Relaxed structures from a DFT study of the asymmetric 70.5° tilt grain boundary about [110], (0 0 1)/(-2 2 1) in fcc Cu

They can include metastable forms and reference structures, such as a clean host or a free molecule. Learned potentials proposed many of the starting structures, and made any amorphous part.

A form of the boundary (Cu154), relaxed in r2SCAN:
154
Lattice="7.5851 0 0.0084 0 7.5851 0.0023 -0.9627 -3.4034 30.9618" pbc="T T T"
Cu 0.005 1.278 0.027
Cu 2.536 1.276 0.033
Cu 5.054 1.277 0.017
Cu 0 3.793 0
Cu 2.534 3.79 0.007
Cu 1.264 -0.033 1.758
Cu 3.814 -0.03 1.772
Cu 6.323 -0.027 1.76
Cu 1.265 2.554 1.812
Cu 3.805 2.552 1.824
Cu 6.317 2.559 1.8
Cu 1.254 5.062 1.779
Cu 3.794 5.057 1.794
Cu 6.306 5.063 1.779
Cu -0.001 1.225 3.498
Cu 2.546 1.194 3.482
Cu 5.107 1.238 3.533
Cu -0.041 3.867 3.599
Cu 2.504 3.862 3.6
Cu -0.002 6.309 3.602
Cu 2.522 6.306 3.588
Cu 5.071 6.303 3.607
Cu 5.051 3.851 3.657
Cu 1.237 2.461 5.117
Cu 3.761 2.421 5.164
Cu 3.898 -0.021 5.348
Cu 6.4 2.548 5.331
Cu 1.366 -0.009 5.376
Cu 6.435 0.021 5.355
Cu 3.617 5.156 5.514
Cu 1.052 5.128 5.562
Cu 6.177 5.159 5.624
Cu 2.32 3.526 6.834
Cu 4.833 3.55 6.875
Cu 0.468 1.414 7.138
Cu 2.998 1.221 7.199
Cu 5.52 1.239 7.199
Cu 2.129 6.537 7.493
Cu 4.649 6.573 7.495
Cu 7.199 6.683 7.513
Cu 0.787 4.631 8.311
Cu 3.411 4.699 8.517
Cu 5.958 4.755 8.466
Cu 6.987 2.565 8.93
Cu 1.961 2.527 9.006
Cu 4.484 2.505 9.026
Cu 3.329 0.33 9.448
Cu 0.806 0.384 9.397
Cu 5.862 0.358 9.45
Cu 2.05 5.907 10.119
Cu 7.161 5.94 10.142
Cu 4.617 5.928 10.187
Cu 0.754 3.801 10.719
Cu 3.292 3.787 10.792
Cu 5.822 3.795 10.757
Cu 2.061 1.647 11.292
Cu 4.584 1.638 11.31
Cu 7.117 1.656 11.262
Cu 0.805 -0.414 11.898
Cu 3.322 -0.434 11.912
Cu 5.868 -0.419 11.92
Cu 2.043 5.059 12.514
Cu 4.584 5.054 12.538
Cu 7.11 5.059 12.513
Cu 0.793 2.933 13.074
Cu 3.322 2.928 13.108
Cu 5.852 2.927 13.092
Cu 2.063 0.834 13.693
Cu 4.59 0.826 13.702
Cu 7.122 0.839 13.689
Cu 0.795 -1.266 14.291
Cu 3.324 -1.27 14.299
Cu 5.858 -1.269 14.304
Cu 2.06 4.202 14.876
Cu 4.593 4.198 14.889
Cu 7.119 4.197 14.878
Cu 0.8 2.099 15.477
Cu 3.328 2.096 15.482
Cu 5.857 2.092 15.487
Cu -0.462 -0.006 16.086
Cu 2.064 -0.006 16.075
Cu 4.597 -0.01 16.088
Cu 0.799 5.461 16.66
Cu 3.333 5.462 16.665
Cu 5.862 5.457 16.673
Cu -0.466 3.352 17.274
Cu 2.066 3.365 17.262
Cu 4.594 3.357 17.271
Cu 0.804 1.264 17.872
Cu 3.334 1.263 17.856
Cu 5.864 1.258 17.89
Cu 2.073 -0.863 18.426
Cu -0.453 -0.868 18.451
Cu 4.613 -0.867 18.45
Cu 0.789 4.61 19.044
Cu 3.335 4.625 19.052
Cu 5.851 4.605 19.066
Cu -0.46 2.535 19.702
Cu 4.596 2.544 19.672
Cu 2.073 2.553 19.654
Cu 0.835 0.396 20.207
Cu 3.364 0.404 20.172
Cu 5.902 0.39 20.244
Cu -0.505 -1.748 20.822
Cu 2.039 -1.737 20.777
Cu 4.606 -1.716 20.845
Cu 0.795 3.834 21.514
Cu 3.327 3.862 21.516
Cu 5.85 3.807 21.567
Cu 2.173 1.686 21.938
Cu -0.33 1.626 22.034
Cu 4.696 1.664 21.958
Cu 3.245 -0.507 22.446
Cu 0.698 -0.564 22.498
Cu 5.87 -0.44 22.653
Cu -0.542 -2.492 23.451
Cu 2.008 -2.382 23.469
Cu 4.528 -2.346 23.471
Cu 6.189 2.777 23.826
Cu 1.137 2.952 23.765
Cu 3.658 2.97 23.765
Cu 1.823 0.641 24.089
Cu 4.337 0.665 24.13
Cu 0.479 -0.967 25.34
Cu 5.605 -0.936 25.402
Cu 3.04 -0.964 25.45
Cu 0.257 1.643 25.633
Cu 0.222 4.17 25.609
Cu 2.758 4.212 25.616
Cu 5.291 4.2 25.588
Cu 5.419 1.73 25.847
Cu 2.895 1.77 25.8
Cu 1.606 0.34 27.306
Cu 1.586 -2.112 27.357
Cu 4.135 -2.115 27.375
Cu 6.659 -2.118 27.362
Cu 4.152 0.33 27.364
Cu 6.698 0.325 27.365
Cu 1.549 2.953 27.431
Cu 4.111 2.997 27.482
Cu 6.658 2.967 27.466
Cu 2.852 1.639 29.14
Cu 0.35 -0.872 29.185
Cu 2.863 -0.866 29.17
Cu 5.403 -0.871 29.185
Cu 0.34 1.633 29.164
Cu 5.392 1.637 29.152
Cu 0.334 4.218 29.204
Cu 2.842 4.221 29.192
Cu 5.393 4.224 29.205
Cu -0.933 2.913 30.929
Cu 1.603 2.914 30.947
Cu 4.121 2.915 30.931
Cu 4.123 0.401 30.957
